Relaxed point defects in NaInGeSe4 (P21)

Each is one defect in a periodic cell, named by the atoms that it adds and removes. Nearby atoms may have rearranged, and its site needn't be the most stable one. Unless it was free, the lattice is the bulk crystal's, which may come from another functional.

One interstitial In atom (Ge12In13Na12Se48, charge +3), loosely relaxed in r2SCAN+rVV10:
85
Lattice="-10.5072 0 6.7806 -1.1073 0 -13.0532 0 -17.3441 0" pbc="T T T"
In -2.531 -5.541 -11.775
Se -2.929 -10.613 -11.315
Na -1.486 -0.379 -11.253
Se -4.48 -5.909 -10.129
Se -0.943 -14.813 -9.367
Se -4.747 -14.285 -9.212
Na -3.82 -8.485 -8.603
Na -7.047 -3.794 -8.59
Se -2.501 -1.861 -8.394
Se -6.35 -10.626 -8.157
Ge -6.519 -15.034 -7.858
In -2.776 -14.444 -7.626
Se -6.163 -17.277 -7.228
Se -5.776 -6.905 -7.139
Se -2.21 -5.216 -7.048
Se -9.481 -5.387 -6.83
Se -10.483 -11.926 -6.695
Se -3.058 -11.866 -6.505
Ge -3.167 -3.098 -6.485
In -1.245 -0.472 -6.541
In -8.596 -0.447 -6.468
Ge -5.473 -11.871 -6.386
In -7.057 -8.862 -6.296
Ge -10.361 -3.214 -6.345
Se -5.506 -3.041 -6.082
Se -2.225 -8.549 -5.865
Se -6.572 -13.829 -5.763
Se -2.492 -15.808 -5.572
Se -9.919 -15.861 -5.454
Se -9.454 -8.818 -5.413
In -5.738 -5.422 -5.064
Ge -2.058 -6.268 -4.931
Ge -9.396 -6.524 -4.731
Se -9.203 -2.211 -4.553
Se -2.064 -2.13 -4.642
Na -0.984 -12.971 -4.54
Na -4.7 -0.147 -4.503
Se -5.875 -10.514 -4.362
In -3.279 -10.322 -4.244
Na -9.625 -12.834 -3.947
Se -3.828 -6.085 -3.437
Se -7.583 -5.947 -3.355
Se -11.217 -6.206 -3.301
Se -0.379 -15.132 -2.91
Se -4.085 -14.664 -2.907
Se -7.8 -14.903 -2.783
Na -2.938 -3.539 -2.053
Se -1.903 -10.467 -2.042
Na -10.278 -3.627 -2.027
Se -5.709 -1.921 -1.819
Na -7.051 -8.66 -1.702
Ge -2.27 -15.302 -1.555
Se -9.724 -10.917 -1.543
Ge -9.527 -15.33 -1.287
In -5.923 -14.331 -1.104
Se -1.614 -6.973 -0.811
Se -2.084 -0.168 -0.755
Se -9.211 -7.151 -0.577
Se -5.392 -5.304 -0.461
Se -9.315 -0.209 -0.531
Se -6.196 -11.834 -0.317
Ge -1.173 -11.96 -0.091
In -4.528 -0.456 0.024
In -2.905 -8.924 0.061
Ge -6.332 -3.181 0.092
Ge -8.503 -11.959 0.19
Se -2.318 -13.919 0.43
In -10.189 -9.226 0.443
Se -1.086 -3.132 0.357
Se -8.664 -3.223 0.477
Se -9.274 -14.134 0.759
Se -5.345 -8.758 0.836
Se -5.542 -15.691 1.001
In -8.808 -5.623 1.409
Ge -5.214 -6.494 1.586
Se -5.255 -2.161 1.927
Na -7.703 -0.008 2.108
Na -4.672 -12.036 2.197
Se -9.173 -10.821 2.201
Se -6.975 -6.252 3.114
Se -10.7 -5.813 3.151
Se -7.233 -14.602 3.791
Se -8.598 -2.01 4.778
Na -9.63 -8.092 4.973
In -9.101 -14.414 5.551

One interstitial In atom (Ge12In13Na12Se48, charge +1), relaxed in r2SCAN+rVV10:
85
Lattice="-10.5072 0 6.7806 -1.1073 0 -13.0532 0 -17.3441 0" pbc="T T T"
In -2.536 -5.844 -11.902
Na -1.581 -17.008 -11.184
Se -3.187 -10.916 -11.026
Se -4.389 -6.214 -10.146
Se -0.87 -14.43 -9.5
Se -4.705 -14.766 -9.444
Na -7.081 -3.398 -8.527
Se -2.458 -2.069 -8.532
Se -6.304 -10.658 -8.153
Na -3.728 -8.727 -8.15
Ge -6.467 -15.082 -7.927
In -2.802 -14.183 -7.824
Se -6.369 -0.027 -7.277
Se -5.859 -6.974 -7.129
Se -2.156 -5.363 -6.978
In -1.339 -0.415 -6.812
Se -10.739 -11.782 -6.744
Se -2.95 -11.804 -6.74
Se -9.301 -5.096 -6.717
Ge -3.05 -3.197 -6.534
In -8.817 -0.334 -6.474
Ge -5.295 -11.806 -6.355
Ge -10.609 -3.132 -6.307
In -6.99 -9.018 -6.161
Se -5.385 -3.098 -6.051
Se -2.639 -15.799 -5.869
Se -6.284 -13.905 -5.853
Se -9.498 -8.703 -5.619
Se -9.848 -15.559 -5.548
Se -2.099 -8.736 -5.407
In -5.653 -5.513 -5.068
Ge -9.334 -6.489 -4.753
Ge -1.994 -6.41 -4.844
Se -1.885 -2.093 -4.804
Na -4.688 -0.251 -4.718
Na -1.726 -13.184 -4.471
Se -9.718 -1.913 -4.496
Se -5.898 -10.604 -4.391
Na -8.944 -12.353 -4.206
Se -11.183 -6.21 -3.36
Se -3.77 -6.03 -3.381
Se -7.527 -5.982 -3.342
Se -0.332 -15.196 -2.991
Se -4.01 -14.93 -2.859
Se -7.771 -14.699 -2.834
In -0.567 -9.655 -2.645
Na -2.871 -3.404 -2.275
Na -10.242 -3.729 -2.059
Se -5.629 -1.943 -1.855
Se -2.778 -11.183 -1.682
Na -7.046 -8.718 -1.727
Se -9.534 -10.733 -1.555
Ge -2.144 -15.467 -1.529
Ge -9.554 -15.095 -1.377
In -5.862 -14.332 -1.137
Se -1.634 -7.489 -0.793
Se -9.423 -0.047 -0.812
Se -2.02 -0.328 -0.683
Se -9.11 -7.033 -0.478
Se -5.3 -5.307 -0.44
Se -6.054 -11.881 -0.268
In -4.511 -0.448 0.006
Ge -1.414 -12.081 0.08
Ge -6.266 -3.193 0.061
Ge -8.394 -11.867 0.193
Se -1.317 -3.425 0.238
In -3.112 -9.266 0.27
Se -8.618 -3.098 0.382
Se -2.091 -14.29 0.546
In -10.178 -9.122 0.471
Se -9.417 -13.964 0.711
Se -5.768 -15.805 0.921
Se -5.555 -8.762 0.915
In -8.86 -5.44 1.47
Ge -5.216 -6.518 1.609
Se -5.224 -2.159 1.904
Na -7.96 -0.128 1.862
Se -8.956 -10.68 2.206
Na -4.923 -12.405 2.437
Se -6.902 -5.887 3.121
Se -10.715 -5.616 3.25
Se -7.147 -14.387 3.755
Na -8.891 -7.477 4.758
Se -8.863 -1.911 4.809
In -9.102 -14.187 5.41

Se in place of one Na atom (Ge12In12Na11Se49, charge +1), loosely relaxed in r2SCAN+rVV10:
84
Lattice="-10.5072 0 6.7806 -1.1073 0 -13.0532 0 -17.3441 0" pbc="T T T"
In -2.563 -5.534 -11.765
Se -1.686 -16.313 -11.327
Se -2.86 -10.425 -11.115
Se -4.473 -6.031 -10.119
Se -4.794 -14.772 -9.37
Se -0.942 -14.442 -9.335
Na -7.102 -3.864 -8.539
Se -2.595 -1.967 -8.505
Na -3.745 -8.723 -8.288
Se -6.568 -10.824 -8.167
Ge -6.511 -15.187 -7.822
In -2.937 -14.323 -7.646
Se -5.951 -7.113 -7.284
Se -2.236 -5.384 -7.144
Se -9.599 -5.461 -6.985
Se -6.33 -0.064 -7.022
Se -3.101 -11.863 -6.793
In -1.446 -0.463 -6.684
Ge -3.127 -3.248 -6.589
Se -10.365 -11.94 -6.365
Ge -5.435 -11.835 -6.37
Ge -10.448 -3.32 -6.399
In -8.763 -0.6 -6.42
In -7.186 -9.06 -6.258
Se -5.46 -3.197 -6.114
Se -6.372 -13.949 -5.79
Se -2.671 -15.848 -5.655
Se -2.141 -8.8 -5.681
Se -9.645 -8.808 -5.518
Se -10.043 -15.835 -5.409
In -5.685 -5.641 -5.237
Ge -2.037 -6.512 -5.054
Ge -9.437 -6.536 -4.848
Se -1.974 -2.249 -4.774
Se -9.068 -2.473 -4.663
Na -4.662 -0.488 -4.516
Na -1.307 -12.091 -4.36
Se -5.978 -10.55 -4.444
Na -8.575 -12.155 -3.957
Se -3.813 -6.206 -3.564
Se -7.56 -6.036 -3.527
Se -11.159 -6.053 -3.342
Se -0.601 -14.635 -2.891
Se -4.2 -15.173 -2.673
Se -7.871 -14.77 -2.719
Na -2.579 -3.932 -2.168
Na -10.382 -3.409 -2.13
Se -1.884 -10.53 -1.863
Na -6.915 -8.68 -1.793
Se -5.202 -1.912 -1.748
Se -9.572 -10.83 -1.53
Ge -2.291 -15.062 -1.342
Ge -9.615 -15.156 -1.218
In -5.999 -14.45 -0.959
Se -1.668 -6.913 -0.82
Se -9.06 -7.075 -0.67
Se -9.5 -0.088 -0.629
Se -5.276 -5.389 -0.53
Se -1.774 -17.25 -0.36
Se -6.125 -11.979 -0.141
Ge -1.102 -11.673 0.037
In -2.874 -8.947 0.061
Ge -6.046 -3.235 0.055
In -4.333 -0.446 0.237
Ge -8.463 -11.886 0.263
Se -8.412 -3.117 0.332
In -10.184 -9.068 0.379
Se -1.134 -3.119 0.353
Se -2.463 -13.572 0.495
Se -9.46 -13.978 0.85
Se -5.344 -8.811 0.792
Se -5.791 -15.921 1.104
In -8.798 -5.521 1.305
Ge -5.189 -6.559 1.547
Se -4.969 -2.346 1.967
Na -7.832 -0.503 1.954
Se -9.023 -10.606 2.183
Na -4.545 -12.102 2.397
Se -6.981 -6.196 3.007
Se -10.705 -5.818 3.024
Se -7.338 -14.903 3.927
Se -8.786 -1.99 4.748
Na -9.94 -8.367 4.869
In -9.19 -14.217 5.538

Se in place of one Na atom (Ge12In12Na11Se49, charge -1), loosely relaxed in r2SCAN+rVV10:
84
Lattice="-10.5072 0 6.7806 -1.1073 0 -13.0532 0 -17.3441 0" pbc="T T T"
In -2.499 -5.559 -11.894
Se -1.226 -0.266 -11.662
Se -2.956 -10.83 -10.959
Se -4.399 -5.828 -10.158
Se -4.708 -14.818 -9.293
Se -0.821 -14.134 -9.342
Na -7.13 -3.567 -8.614
Se -2.638 -1.868 -8.543
Na -3.754 -8.854 -8.289
Se -6.524 -10.873 -8.147
Ge -6.35 -15.254 -7.676
In -2.792 -14.161 -7.706
Se -5.901 -7.175 -7.356
Se -2.15 -5.29 -7.129
Se -9.651 -5.435 -7.029
In -1.445 -0.363 -6.762
Se -5.986 -0.06 -6.754
Se -3.082 -11.769 -6.674
Ge -3.141 -3.178 -6.628
Se -10.368 -12.071 -6.429
Ge -10.354 -3.225 -6.378
Ge -5.42 -11.814 -6.294
In -7.216 -9.054 -6.293
Se -5.474 -3.238 -6.165
In -8.461 -0.584 -6.216
Se -2.439 -15.635 -5.67
Se -6.296 -13.927 -5.69
Se -9.709 -8.835 -5.651
Se -2.201 -8.712 -5.671
In -5.68 -5.671 -5.319
Se -9.941 -16.12 -5.032
Ge -2.039 -6.429 -5.043
Ge -9.465 -6.568 -4.938
Se -2.003 -2.138 -4.829
Se -8.761 -2.709 -4.7
Se -6.058 -10.497 -4.413
Na -1.331 -12.419 -4.245
Na -4.268 -17.283 -4.138
Na -8.747 -12.1 -3.956
Se -7.524 -6.292 -3.632
Se -3.808 -6.046 -3.573
Se -11.127 -6.026 -3.391
Se -0.312 -14.879 -2.854
Se -3.97 -14.147 -2.816
Se -7.791 -14.631 -2.732
Na -10.467 -3.085 -2.378
Na -2.909 -3.578 -2.196
Se -5.896 -1.927 -1.968
Ge -2.249 -15.144 -1.567
Se -2.132 -10.921 -1.617
Na -6.885 -8.834 -1.633
Se -2.54 -0.131 -1.516
Se -9.568 -10.759 -1.447
Ge -9.59 -14.995 -1.258
In -5.883 -14.098 -1.088
Se -1.748 -7.181 -0.769
Se -9.483 -17.301 -0.686
Se -8.998 -7.085 -0.619
Se -5.337 -5.23 -0.534
In -4.717 -0.349 -0.181
Se -6.146 -11.726 -0.022
Ge -6.414 -3.161 -0.023
Ge -1.109 -12.059 0.178
In -2.869 -9.187 0.288
Se -8.753 -3.13 0.344
Se -1.088 -3.126 0.3
Ge -8.492 -11.801 0.37
In -10.238 -9.002 0.441
Se -1.854 -14.304 0.637
Se -5.754 -15.658 0.909
Se -9.36 -13.944 0.886
Se -5.318 -8.679 0.981
In -8.856 -5.518 1.362
Ge -5.137 -6.378 1.56
Se -5.305 -2.068 1.76
Na -7.902 -0.105 1.994
Se -9.158 -10.557 2.284
Na -4.553 -12.398 2.435
Se -6.924 -5.964 3.016
Se -10.7 -5.942 3.113
Se -7.234 -15.051 4.158
Na -10.125 -8.708 4.811
Se -8.569 -1.837 4.853
In -9.153 -14.59 5.898

Se in place of one In atom (Ge12In11Na12Se49, charge +1), relaxed in r2SCAN+rVV10:
84
Lattice="-10.5072 0 6.7806 -1.1073 0 -13.0532 0 -17.3441 0" pbc="T T T"
In -2.623 -5.612 -11.779
Na -1.569 -0.021 -11.325
Se -2.919 -10.691 -11.051
Se -4.511 -5.874 -10.052
Se -0.878 -14.261 -9.529
Se -4.576 -14.959 -9.346
Na -7.155 -3.617 -8.671
Na -3.812 -8.654 -8.441
Se -6.284 -10.902 -8.153
Se -2.389 -1.691 -7.974
Ge -6.398 -15.246 -7.893
In -2.706 -14.259 -7.738
Se -6.002 -7.164 -7.266
Se -6.263 -0.154 -7.159
Se -9.628 -5.34 -6.866
Se -2.143 -5.075 -6.911
Se -10.421 -11.86 -6.65
Se -2.937 -12.01 -6.499
In -8.725 -0.478 -6.424
Ge -5.304 -11.937 -6.279
In -7.128 -9.19 -6.265
Ge -10.548 -3.214 -6.32
Se -1.1 -0.514 -6.335
Se -5.604 -3.226 -6.162
Ge -3.251 -3.107 -6.152
Se -2.213 -8.74 -5.857
Se -6.245 -14.078 -5.821
Se -2.279 -15.91 -5.718
Se -9.894 -15.772 -5.497
Se -9.599 -8.838 -5.54
In -5.767 -5.659 -5.257
Ge -2.104 -6.52 -5.005
Ge -9.498 -6.579 -4.829
Na -4.802 -17.238 -4.515
Se -9.5 -2.148 -4.49
Se -6.034 -10.694 -4.397
Na -8.767 -12.292 -4.163
Se -2.577 -1.994 -4.242
Na -1.105 -12.164 -4.141
Se -3.931 -6.291 -3.561
Se -7.636 -5.984 -3.508
Se -11.275 -6.257 -3.332
Se -0.353 -14.793 -2.977
Se -3.983 -14.603 -2.924
Se -7.755 -14.769 -2.821
Na -9.677 -4.122 -2.098
Na -2.85 -3.999 -2.067
Se -5.712 -1.958 -1.855
Se -2.256 -10.811 -1.731
Na -6.863 -8.557 -1.69
Se -9.388 -10.669 -1.637
Ge -2.163 -15.187 -1.544
Ge -9.598 -14.913 -1.399
In -5.852 -14.224 -1.161
Se -9.584 -17.247 -0.916
Se -2.02 -0.117 -0.882
Se -1.79 -7.105 -0.753
Se -9.048 -6.949 -0.574
Se -5.391 -5.267 -0.423
Se -6.036 -11.82 -0.168
In -4.468 -0.435 -0.114
Ge -1.147 -11.885 0.053
Ge -6.32 -3.141 0.105
Ge -8.379 -11.751 0.198
In -2.969 -9.125 0.226
In -10.234 -9.015 0.281
Se -1.273 -3.178 0.364
Se -2.08 -14.022 0.54
Se -8.669 -3.076 0.5
Se -9.392 -13.857 0.721
Se -5.634 -15.743 0.854
Se -5.408 -8.73 0.983
In -8.912 -5.499 1.501
Ge -5.24 -6.454 1.649
Se -5.206 -2.068 1.888
Na -7.763 -0.08 1.888
Se -9.02 -10.489 2.109
Na -4.513 -12.523 2.328
Se -7.01 -6.069 3.134
Se -10.794 -6.009 3.19
Se -7.096 -14.636 3.79
Se -8.775 -1.982 4.808
Na -10.102 -8.677 4.955
In -8.997 -14.296 5.513

Na in place of one Se atom (Ge12In12Na13Se47, charge +1), relaxed in r2SCAN+rVV10:
84
Lattice="-10.5072 0 6.7806 -1.1073 0 -13.0532 0 -17.3441 0" pbc="T T T"
In -2.644 -5.555 -12.057
Na -1.773 -16.838 -11.248
Se -2.981 -10.665 -10.974
Se -4.233 -6.15 -10.11
Se -4.658 -15.031 -9.247
Se -1.035 -14.557 -9.244
Na -4.214 -9.103 -8.567
Na -7.131 -3.194 -8.514
Se -6.598 -10.916 -8.065
Na -1.309 -6.268 -8.122
Se -1.757 -3.013 -8.099
Ge -6.514 -15.284 -7.857
In -2.874 -14.53 -7.419
Se -5.905 -7.103 -7.174
Se -6.524 -0.197 -7.076
Se -9.392 -4.888 -7.045
Se -3.145 -12.018 -6.634
Se -10.583 -11.649 -6.626
Ge -10.754 -2.981 -6.509
In -1.188 -0.892 -6.534
In -9.04 -0.171 -6.443
Ge -5.487 -11.98 -6.26
Se -2.238 -8.282 -6.3
In -7.149 -9.081 -6.174
Ge -2.457 -3.839 -5.976
Se -6.362 -14.137 -5.77
Se -4.79 -3.266 -5.845
Se -2.649 -16.345 -5.649
Se -10.016 -15.381 -5.503
Se -9.606 -8.516 -5.545
Ge -9.308 -6.224 -5.058
In -5.554 -5.63 -5.125
Ge -2.067 -6.228 -4.995
Se -9.991 -1.799 -4.596
Na -5.053 -0.056 -4.476
Se -6.189 -10.73 -4.36
Se -1.246 -2.507 -4.437
Na -1.477 -12.137 -4.18
Na -8.991 -12.368 -4.121
Se -11.045 -5.371 -3.765
Se -7.554 -5.783 -3.537
Se -3.773 -6.382 -3.405
Se -0.526 -14.639 -2.995
Se -4.137 -14.614 -2.834
Se -7.904 -14.723 -2.727
Na -3.207 -3.549 -2.46
Na -9.215 -3.438 -2.251
Se -5.648 -1.898 -1.782
Na -6.926 -8.749 -1.668
Se -2.56 -10.916 -1.642
Se -9.555 -10.689 -1.555
Ge -2.265 -15.104 -1.496
Ge -9.648 -15.15 -1.225
In -5.99 -14.204 -1.083
Se -1.585 -7.313 -0.799
Se -2.029 -0.024 -0.84
Se -8.996 -6.901 -0.607
Se -9.39 -0.085 -0.628
Se -5.161 -5.27 -0.376
Se -1.491 -3.216 -0.095
Se -6.215 -11.809 -0.037
In -4.448 -0.318 -0.022
Ge -1.302 -11.858 0.106
Ge -6.086 -3.154 0.197
Ge -8.567 -11.82 0.269
In -2.993 -9.108 0.273
In -10.23 -8.936 0.342
Se -2.158 -14.007 0.632
Se -8.416 -3.075 0.598
Se -9.522 -13.924 0.832
Se -5.741 -15.721 0.939
Se -5.433 -8.708 1.022
In -8.722 -5.496 1.527
Ge -5.115 -6.465 1.7
Se -4.936 -2.067 1.936
Na -7.822 -0.153 1.995
Se -9.265 -10.514 2.171
Na -4.659 -12.674 2.398
Se -10.627 -6.191 3.119
Se -6.796 -5.888 3.201
Se -7.181 -14.617 3.797
Se -9.024 -1.595 4.703
Na -9.977 -8.987 4.904
In -9.121 -14.05 5.408

Na in place of one In atom (Ge12In11Na13Se48, charge -2), relaxed in r2SCAN+rVV10:
84
Lattice="-10.5072 0 6.7806 -1.1073 0 -13.0532 0 -17.3441 0" pbc="T T T"
In -2.553 -5.529 -11.81
Se -2.801 -10.523 -11.031
Na -1.438 -0.046 -10.699
Se -4.448 -5.915 -10.115
Se -0.871 -14.353 -9.464
Se -4.618 -14.884 -9.342
Na -7.05 -3.675 -8.641
Se -2.767 -2.162 -8.642
Na -3.739 -8.881 -8.262
Se -6.721 -10.946 -8.173
Ge -6.373 -15.241 -7.842
In -2.733 -14.264 -7.663
Se -5.9 -7.213 -7.309
Se -6.179 -0.134 -7.071
Se -2.233 -5.246 -7.036
Se -3.165 -11.73 -6.92
Se -9.509 -5.306 -6.909
Na -1.382 -0.461 -6.788
Se -10.335 -11.855 -6.571
Ge -3.228 -3.085 -6.547
Ge -5.466 -11.883 -6.406
Ge -10.47 -3.188 -6.385
In -8.64 -0.467 -6.353
In -7.219 -9.105 -6.297
Se -5.602 -3.272 -6.159
Se -6.254 -14.028 -5.786
Se -2.168 -8.754 -5.664
Se -2.257 -15.515 -5.595
Se -9.681 -8.752 -5.596
Se -9.868 -15.845 -5.337
In -5.664 -5.687 -5.275
Ge -2.037 -6.469 -5.018
Ge -9.422 -6.507 -4.85
Se -2.323 -2.079 -4.669
Na -4.39 -17.146 -4.63
Se -6.068 -10.609 -4.47
Se -9.443 -2.22 -4.497
Na -1.655 -12.801 -4.431
Na -8.791 -12.108 -4.05
Se -7.513 -6.183 -3.529
Se -3.831 -6.21 -3.531
Se -11.161 -6.041 -3.356
Se -0.35 -14.856 -2.751
Se -7.741 -14.457 -2.759
Se -3.97 -14.63 -2.671
Na -2.924 -3.65 -2.336
Na -10.561 -3.467 -1.964
Se -5.545 -1.891 -1.83
Se -2.118 -10.781 -1.732
Na -6.942 -8.88 -1.672
Se -9.504 -10.834 -1.467
Ge -9.546 -15.135 -1.397
Ge -2.142 -15.162 -1.288
Se -9.349 -0.057 -1.052
In -5.895 -14.233 -1.004
Se -1.665 -7.05 -0.781
Se -9.025 -7.144 -0.603
Se -5.329 -5.267 -0.495
Se -1.977 -0.027 -0.447
Se -6.097 -11.839 0.038
Ge -6.271 -3.145 0.047
Ge -1.057 -11.806 0.112
In -4.475 -0.41 0.064
In -2.865 -9.055 0.173
Se -1.211 -3.179 0.164
Ge -8.456 -11.933 0.358
In -10.214 -9.117 0.444
Se -8.631 -3.13 0.372
Se -2.027 -13.878 0.721
Se -9.458 -14.041 0.779
Se -5.323 -8.725 0.894
Se -5.743 -15.771 0.998
In -8.841 -5.54 1.349
Na -8.145 -17.257 1.621
Ge -5.169 -6.45 1.567
Se -5.226 -2.166 1.916
Se -9.148 -10.683 2.265
Na -4.407 -12.378 2.441
Se -6.954 -6.083 3.035
Se -10.68 -5.946 3.112
Se -7.147 -14.708 3.914
Na -10.115 -8.725 4.808
Se -8.639 -1.919 4.801
In -8.968 -14.34 5.701

Ge in place of one Se atom (Ge13In12Na12Se47, charge -2), loosely relaxed in r2SCAN+rVV10:
84
Lattice="-10.5072 0 6.7806 -1.1073 0 -13.0532 0 -17.3441 0" pbc="T T T"
In -2.709 -5.452 -11.333
Na -1.627 -0.38 -11.083
Se -2.74 -10.457 -11.047
Se -4.819 -14.689 -9.377
Se -1.042 -14.676 -9.346
Se -3.729 -5.763 -8.964
Na -7.109 -3.527 -8.662
Se -2.649 -1.692 -8.503
Na -3.86 -8.899 -8.165
Se -6.606 -10.903 -8.117
Ge -6.566 -15.197 -7.911
In -2.944 -14.351 -7.633
Ge -1.798 -5.175 -7.511
Se -6.06 -7.253 -7.269
Se -6.342 -0.125 -7.26
Se -9.459 -5.288 -7.106
Se -3.171 -11.914 -6.714
Ge -3.102 -3.271 -6.656
In -1.486 -0.407 -6.556
Se -10.308 -11.911 -6.48
In -8.796 -0.431 -6.513
Ge -10.514 -3.263 -6.419
Ge -5.51 -11.949 -6.319
In -7.272 -9.159 -6.157
Se -5.497 -3.194 -6.209
Se -6.455 -14.067 -5.804
Se -2.16 -8.876 -5.71
Se -2.738 -15.785 -5.563
Se -9.741 -8.719 -5.549
Se -10.078 -15.886 -5.42
Ge -1.992 -6.491 -5.358
In -5.613 -5.642 -5.336
Ge -9.359 -6.43 -4.99
Se -9.243 -2.283 -4.673
Se -2.057 -2.2 -4.739
Na -4.679 -0.537 -4.683
Se -6.144 -10.729 -4.371
Na -1.369 -12.135 -4.291
Na -8.774 -12.406 -4.005
Se -3.703 -6.233 -3.726
Se -7.468 -6.088 -3.626
Se -10.883 -5.712 -3.401
Se -0.575 -14.62 -2.851
Se -7.895 -14.841 -2.66
Se -4.213 -14.721 -2.681
Na -2.88 -4.011 -2.077
Na -10.258 -3.113 -2.05
Se -5.673 -1.809 -1.984
Se -1.906 -10.551 -1.762
Se -9.571 -10.892 -1.552
Na -6.692 -8.486 -1.632
Ge -2.313 -15.077 -1.361
Ge -9.697 -15.191 -1.218
In -6.045 -14.395 -0.901
Se -5.487 -5.398 -0.838
Se -2.03 -17.315 -0.635
Se -9.022 -7.139 -0.635
Se -1.599 -6.762 -0.508
Se -9.528 -0.106 -0.52
Ge -6.231 -3.283 -0.194
In -4.493 -0.463 -0.07
Se -6.174 -11.944 -0.041
Ge -1.035 -11.725 0.096
In -2.772 -8.915 0.153
Ge -8.52 -11.91 0.294
In -10.232 -9.124 0.335
Se -8.537 -3.194 0.384
Se -1.224 -3.133 0.382
Se -2.184 -13.749 0.634
Se -9.538 -13.997 0.844
Se -5.168 -8.617 0.918
Se -5.833 -15.982 1.067
Ge -4.698 -6.2 1.41
In -8.641 -5.649 1.402
Se -4.95 -2.444 1.64
Na -7.833 -0.589 1.945
Se -9.116 -10.638 2.2
Na -4.387 -12.041 2.368
Se -10.694 -5.959 2.94
Se -6.618 -5.932 2.917
Se -7.363 -14.786 3.845
Se -8.907 -1.896 4.728
Na -9.985 -8.192 4.897
In -9.157 -14.335 5.633

Ge in place of one Se atom (Ge13In12Na12Se47, charge -1, atomic moments summing to 0.6 μB), relaxed in r2SCAN+rVV10:
84
Lattice="-10.5072 0 6.7806 -1.1073 0 -13.0532 0 -17.3441 0" pbc="T T T"
In -3 -5.553 -11.466
Se -2.817 -10.532 -11.065
Na -1.631 -0.273 -11.132
Se -4.762 -14.795 -9.361
Se -1.001 -14.543 -9.333
Se -3.535 -6.237 -8.784
Na -7.283 -3.296 -8.658
Se -2.56 -1.775 -8.53
Se -6.637 -10.962 -8.097
Na -3.844 -9.151 -8
Ge -6.555 -15.232 -7.925
In -2.92 -14.335 -7.619
Ge -1.852 -5.331 -7.375
Se -6.419 -0.175 -7.288
Se -6.078 -7.282 -7.236
Se -9.5 -5.221 -7.101
Se -3.202 -11.919 -6.655
Ge -3.077 -3.29 -6.699
In -1.441 -0.403 -6.606
Se -10.357 -11.87 -6.517
In -8.884 -0.408 -6.512
Ge -10.649 -3.251 -6.41
Ge -5.552 -11.998 -6.283
Se -5.454 -3.242 -6.271
In -7.313 -9.208 -6.164
Se -6.436 -14.144 -5.798
Se -2.719 -15.821 -5.584
Se -2.069 -8.914 -5.582
Se -9.758 -8.702 -5.563
Se -10.063 -15.794 -5.433
In -5.632 -5.667 -5.313
Ge -1.862 -6.561 -5.187
Ge -9.423 -6.403 -5.015
Se -2.01 -2.243 -4.808
Se -9.44 -2.208 -4.655
Na -4.691 -0.554 -4.729
Se -6.21 -10.774 -4.357
Na -1.266 -12.14 -4.304
Na -8.894 -12.409 -4.017
Se -3.665 -6.155 -3.701
Se -7.554 -5.989 -3.623
Se -11.101 -5.828 -3.506
Se -0.521 -14.655 -2.91
Se -7.866 -14.761 -2.652
Se -4.16 -14.701 -2.717
Na -2.859 -3.804 -2.174
Na -10.26 -3.291 -2.073
Se -5.748 -1.698 -1.964
Se -2.047 -10.724 -1.764
Na -6.836 -8.494 -1.672
Se -9.381 -10.747 -1.524
Ge -2.257 -15.112 -1.417
Ge -9.665 -15.097 -1.209
In -5.976 -14.335 -0.935
Se -5.444 -5.274 -0.854
Se -2.009 -0.022 -0.72
Se -9.072 -6.997 -0.596
Se -1.531 -6.903 -0.608
Se -9.495 -0.024 -0.551
Ge -6.243 -3.166 -0.163
In -4.466 -0.406 -0.064
Se -6.046 -11.893 -0.025
Ge -1.089 -11.817 0.102
In -2.773 -8.977 0.104
Ge -8.379 -11.833 0.315
In -10.136 -9.07 0.403
Se -1.367 -3.184 0.373
Se -8.545 -3.126 0.441
Se -2.136 -13.884 0.641
Se -9.479 -13.886 0.849
Se -5.164 -8.504 0.851
Se -5.765 -15.888 1.054
Ge -4.677 -6.15 1.304
In -8.569 -5.577 1.475
Se -4.949 -2.354 1.661
Na -7.922 -0.282 1.963
Se -8.953 -10.556 2.235
Na -4.365 -12.192 2.408
Se -6.443 -5.796 2.911
Se -10.554 -6.05 3.089
Se -7.317 -14.716 3.814
Se -9.043 -1.86 4.745
Na -10.09 -8.635 4.833
In -9.133 -14.29 5.584
